Relaxed structures: Nb5S2

Films of Nb5S2 with (110) faces were cut to different thicknesses. Each has the bulk's composition, and bare surfaces. The in-plane lattice was held at the bulk's, and all atoms relaxed.

Nb5S2 (I4/mmm), relaxed in PBEsol:
{"group": "I4/mmm", "cell": {"a": 3.296, "c": 21.319}, "sites": [["Nb", "2a", 0, 0, 0], ["Nb", "4e", 0, 0, 0.1578], ["Nb", "4e", 0, 0, 0.4251], ["S", "4e", 0, 0, 0.2997]]}

Nb5S2 (I4/mmm), relaxed in r2SCAN+rVV10:
{"group": "I4/mmm", "cell": {"a": 3.316, "c": 21.826}, "sites": [["Nb", "2a", 0, 0, 0], ["Nb", "4e", 0, 0, 0.155], ["Nb", "4e", 0, 0, 0.4259], ["S", "4e", 0, 0, 0.3028]]}

The (110) surface of Nb5S2 (I4/mmm), 4.7 Å film, relaxed in r2SCAN:
14
Lattice="11.3834 0.007 0 -0.9711 4.5937 0 0 0 15.368" pbc="T T F"
S 4.006 0.847 6.196
S 6.407 3.754 6.196
Nb 1.589 0.336 6.6
Nb -0.486 2.297 6.613
Nb 8.823 4.265 6.6
Nb 7.613 1.609 6.735
Nb 2.799 2.991 6.735
Nb 3.285 0.694 8.633
Nb 7.128 3.906 8.633
Nb 0 0 8.755
Nb 9.309 1.968 8.768
Nb 1.103 2.633 8.768
S 6.892 1.457 9.172
S 3.52 3.144 9.172

The (110) surface of Nb5S2 (I4/mmm), 4.7 Å film, relaxed in PBEsol:
14
Lattice="10.9115 -0.0757 0 -0.9643 4.5611 0 0 0 15.368" pbc="T T F"
S 4.022 0.85 6.192
S 5.925 3.635 6.192
Nb 1.605 0.339 6.649
Nb 8.342 4.146 6.649
Nb -0.482 2.281 6.65
Nb 7.03 1.486 6.758
Nb 2.917 2.999 6.758
Nb 3.4 0.719 8.61
Nb 6.548 3.767 8.61
Nb 0 0 8.718
Nb 8.825 1.866 8.719
Nb 1.123 2.62 8.719
S 6.407 1.355 9.176
S 3.54 3.131 9.176

The (110) surface of Nb5S2 (I4/mmm), 4.7 Å film, relaxed in r2SCAN+rVV10:
14
Lattice="11.164 -0.0366 0 -0.97 4.5884 0 0 0 15.368" pbc="T T F"
S 4.014 0.849 6.188
S 6.18 3.703 6.188
Nb 1.596 0.337 6.614
Nb -0.485 2.294 6.621
Nb 8.598 4.214 6.614
Nb 7.355 1.555 6.741
Nb 2.839 2.997 6.741
Nb 3.324 0.703 8.627
Nb 6.87 3.849 8.627
Nb 0 0 8.747
Nb 9.083 1.92 8.754
Nb 1.111 2.632 8.754
S 6.665 1.409 9.18
S 3.529 3.143 9.18

The (110) surface of Nb5S2 (I4/mmm), 7.1 Å film, relaxed in r2SCAN:
21
Lattice="11.3834 0.007 0 -0.9711 4.5937 0 0 0 17.736" pbc="T T F"
S 3.943 0.834 6.239
S 6.469 3.767 6.239
Nb 1.523 0.322 6.642
Nb 8.889 4.279 6.642
Nb 7.675 1.623 6.712
Nb -0.486 2.297 6.654
Nb 2.737 2.978 6.712
Nb 0 0 8.868
Nb 3.465 0.733 8.868
S 6.504 1.375 8.868
Nb 9.262 1.958 8.868
Nb 1.151 2.643 8.868
S 3.908 3.226 8.868
Nb 6.947 3.868 8.868
Nb 7.675 1.623 11.024
Nb 2.737 2.978 11.024
Nb 1.523 0.322 11.094
Nb -0.486 2.297 11.082
Nb 8.889 4.279 11.094
S 3.943 0.834 11.497
S 6.469 3.767 11.497

The (110) surface of Nb5S2 (I4/mmm), 7.1 Å film, relaxed in PBEsol:
21
Lattice="10.9115 -0.0757 0 -0.9643 4.5611 0 0 0 17.736" pbc="T T F"
S 3.904 0.825 6.277
S 6.044 3.66 6.277
Nb 1.491 0.315 6.641
Nb 8.457 4.17 6.641
Nb 7.216 1.526 6.726
Nb -0.482 2.281 6.657
Nb 2.731 2.96 6.726
Nb 0 0 8.868
Nb 3.428 0.725 8.868
S 6.092 1.288 8.868
Nb 8.824 1.865 8.868
Nb 1.124 2.62 8.868
S 3.856 3.198 8.868
Nb 6.52 3.761 8.868
Nb 7.216 1.526 11.01
Nb 2.731 2.96 11.01
Nb 1.491 0.315 11.095
Nb -0.482 2.281 11.079
Nb 8.457 4.17 11.095
S 3.904 0.825 11.459
S 6.044 3.66 11.459

The (110) surface of Nb5S2 (I4/mmm), 7.1 Å film, relaxed in r2SCAN+rVV10:
21
Lattice="11.164 -0.0366 0 -0.97 4.5884 0 0 0 17.736" pbc="T T F"
S 3.936 0.832 6.235
S 6.258 3.72 6.235
Nb 1.517 0.321 6.645
Nb 8.677 4.231 6.645
Nb 7.444 1.574 6.711
Nb -0.485 2.294 6.653
Nb 2.75 2.978 6.711
Nb 0 0 8.868
Nb 3.466 0.733 8.868
S 6.3 1.332 8.868
Nb 9.047 1.913 8.868
Nb 1.147 2.639 8.868
S 3.894 3.22 8.868
Nb 6.728 3.819 8.868
Nb 7.444 1.574 11.025
Nb 2.75 2.978 11.025
Nb 1.517 0.321 11.091
Nb -0.485 2.294 11.083
Nb 8.677 4.231 11.091
S 3.936 0.832 11.501
S 6.258 3.72 11.501

The (110) surface of Nb5S2 (I4/mmm), 9.5 Å film, relaxed in r2SCAN:
28
Lattice="11.3834 0.007 0 -0.9711 4.5937 0 0 0 20.1039" pbc="T T F"
S 3.921 0.829 6.227
S 6.491 3.772 6.227
Nb 1.508 0.319 6.659
Nb 7.706 1.629 6.723
Nb 2.706 2.972 6.723
Nb 8.905 4.282 6.659
Nb -0.486 2.297 6.777
Nb 3.462 0.732 8.866
S 6.524 1.379 8.859
Nb 9.223 1.95 8.909
Nb 1.19 2.651 8.909
S 3.888 3.222 8.859
Nb 6.95 3.869 8.866
Nb 0 0 8.956
Nb -0.486 2.297 11.148
Nb 1.675 0.354 11.195
S 4.374 0.925 11.245
Nb 7.435 1.572 11.238
Nb 2.977 3.029 11.238
S 6.038 3.676 11.245
Nb 8.737 4.247 11.195
Nb 0 0 13.327
Nb 3.192 0.675 13.381
Nb 9.39 1.985 13.445
Nb 1.022 2.616 13.445
Nb 7.22 3.926 13.381
S 6.976 1.475 13.876
S 3.436 3.126 13.876

The (110) surface of Nb5S2 (I4/mmm), 9.5 Å film, relaxed in PBEsol:
28
Lattice="10.9115 -0.0757 0 -0.9643 4.5611 0 0 0 20.1039" pbc="T T F"
S 3.885 0.821 6.291
S 6.062 3.664 6.291
Nb 1.475 0.312 6.648
Nb 8.473 4.174 6.648
Nb 7.25 1.533 6.737
Nb 2.697 2.953 6.737
Nb -0.482 2.281 6.754
Nb 0 0 8.95
Nb 3.403 0.719 8.88
S 6.138 1.298 8.874
Nb 8.804 1.861 8.905
Nb 1.143 2.624 8.905
S 3.81 3.188 8.874
Nb 6.544 3.766 8.88
Nb 1.625 0.344 11.199
S 4.292 0.907 11.23
Nb 7.026 1.485 11.224
Nb -0.482 2.281 11.154
Nb 2.921 3 11.224
S 5.656 3.578 11.23
Nb 8.322 4.142 11.199
Nb 0 0 13.349
Nb 3.18 0.672 13.367
Nb 6.768 3.813 13.367
Nb 8.955 1.893 13.456
Nb 0.993 2.592 13.456
S 6.544 1.384 13.813
S 3.403 3.102 13.813

The (110) surface of Nb5S2 (I4/mmm), 9.5 Å film, relaxed in r2SCAN+rVV10:
28
Lattice="11.164 -0.0366 0 -0.97 4.5884 0 0 0 20.1039" pbc="T T F"
S 3.913 0.827 6.234
S 6.281 3.725 6.234
Nb 1.497 0.317 6.655
Nb 7.483 1.582 6.716
Nb 2.711 2.97 6.716
Nb 8.697 4.235 6.655
Nb -0.485 2.294 6.763
Nb 3.451 0.73 8.871
S 6.334 1.339 8.857
Nb 9.017 1.906 8.905
Nb 1.177 2.646 8.905
S 3.86 3.213 8.857
Nb 6.743 3.822 8.871
Nb 0 0 8.955
Nb -0.485 2.294 11.149
Nb 1.662 0.351 11.199
S 4.345 0.919 11.247
Nb 7.228 1.528 11.233
Nb 2.966 3.024 11.233
S 5.849 3.633 11.247
Nb 8.532 4.2 11.199
Nb 0 0 13.341
Nb 3.196 0.676 13.388
Nb 9.182 1.941 13.449
Nb 1.012 2.611 13.449
Nb 6.998 3.876 13.388
S 6.766 1.43 13.87
S 3.428 3.121 13.87

The (110) surface of Nb5S2 (I4/mmm), 11.8 Å film, relaxed in r2SCAN:
35
Lattice="11.3834 0.007 0 -0.9711 4.5937 0 0 0 22.4719" pbc="T T F"
S 3.899 0.824 6.204
S 6.514 3.777 6.204
Nb 1.5 0.317 6.652
Nb 7.734 1.635 6.725
Nb 2.678 2.966 6.725
Nb 8.912 4.284 6.652
Nb -0.486 2.297 6.751
Nb 3.403 0.719 8.847
Nb 7.01 3.881 8.847
S 6.588 1.393 8.868
Nb 9.27 1.96 8.937
Nb 1.142 2.641 8.937
S 3.825 3.208 8.868
Nb 0 0 8.985
Nb 1.63 0.345 11.236
S 4.247 0.898 11.236
Nb 7.523 1.59 11.236
Nb -0.486 2.297 11.236
Nb 2.889 3.01 11.236
S 6.165 3.703 11.236
Nb 8.782 4.256 11.236
Nb 0 0 13.487
Nb 9.27 1.96 13.535
Nb 1.142 2.641 13.535
Nb 3.403 0.719 13.625
S 6.588 1.393 13.604
S 3.825 3.208 13.604
Nb 7.01 3.881 13.625
Nb 7.734 1.635 15.747
Nb -0.486 2.297 15.721
Nb 2.678 2.966 15.747
Nb 1.5 0.317 15.82
Nb 8.912 4.284 15.82
S 3.899 0.824 16.268
S 6.514 3.777 16.268

The (110) surface of Nb5S2 (I4/mmm), 11.8 Å film, relaxed in PBEsol:
35
Lattice="10.9115 -0.0757 0 -0.9643 4.5611 0 0 0 22.4719" pbc="T T F"
S 3.872 0.819 6.265
S 6.075 3.667 6.265
Nb 1.479 0.313 6.668
Nb 8.468 4.173 6.668
Nb 7.254 1.533 6.755
Nb -0.482 2.281 6.763
Nb 2.694 2.952 6.755
Nb 3.378 0.714 8.864
S 6.164 1.303 8.894
Nb 8.834 1.867 8.944
Nb 1.114 2.618 8.944
S 3.783 3.182 8.894
Nb 6.569 3.771 8.864
Nb 0 0 8.979
Nb 1.589 0.336 11.236
S 4.174 0.882 11.236
Nb 7.094 1.5 11.236
Nb -0.482 2.281 11.236
Nb 2.853 2.986 11.236
S 5.774 3.603 11.236
Nb 8.358 4.149 11.236
Nb 0 0 13.493
Nb 8.834 1.867 13.528
Nb 1.114 2.618 13.528
Nb 3.378 0.714 13.608
S 6.164 1.303 13.577
S 3.783 3.182 13.577
Nb 6.569 3.771 13.608
Nb 7.254 1.533 15.717
Nb -0.482 2.281 15.708
Nb 2.694 2.952 15.717
Nb 1.479 0.313 15.804
Nb 8.468 4.173 15.804
S 3.872 0.819 16.207
S 6.075 3.667 16.207

The (110) surface of Nb5S2 (I4/mmm), 11.8 Å film, relaxed in r2SCAN+rVV10:
35
Lattice="11.164 -0.0366 0 -0.97 4.5884 0 0 0 22.4719" pbc="T T F"
S 3.895 0.823 6.204
S 6.299 3.728 6.204
Nb 1.498 0.317 6.663
Nb 7.501 1.586 6.722
Nb 2.693 2.966 6.722
Nb 8.696 4.235 6.663
Nb -0.485 2.294 6.757
Nb 3.407 0.72 8.848
Nb 6.787 3.832 8.848
S 6.379 1.349 8.865
Nb 9.056 1.915 8.939
Nb 1.138 2.637 8.939
S 3.815 3.203 8.865
Nb 0 0 8.987
Nb 1.624 0.343 11.236
S 4.226 0.893 11.236
Nb 7.304 1.544 11.236
Nb -0.485 2.294 11.236
Nb 2.89 3.008 11.236
S 5.968 3.658 11.236
Nb 8.57 4.209 11.236
Nb 0 0 13.485
Nb 9.056 1.915 13.533
Nb 1.138 2.637 13.533
Nb 3.407 0.72 13.624
S 6.379 1.349 13.606
S 3.815 3.203 13.606
Nb 6.787 3.832 13.624
Nb -0.485 2.294 15.715
Nb 1.498 0.317 15.809
Nb 7.501 1.586 15.75
Nb 2.693 2.966 15.75
Nb 8.696 4.235 15.809
S 3.895 0.823 16.268
S 6.299 3.728 16.268
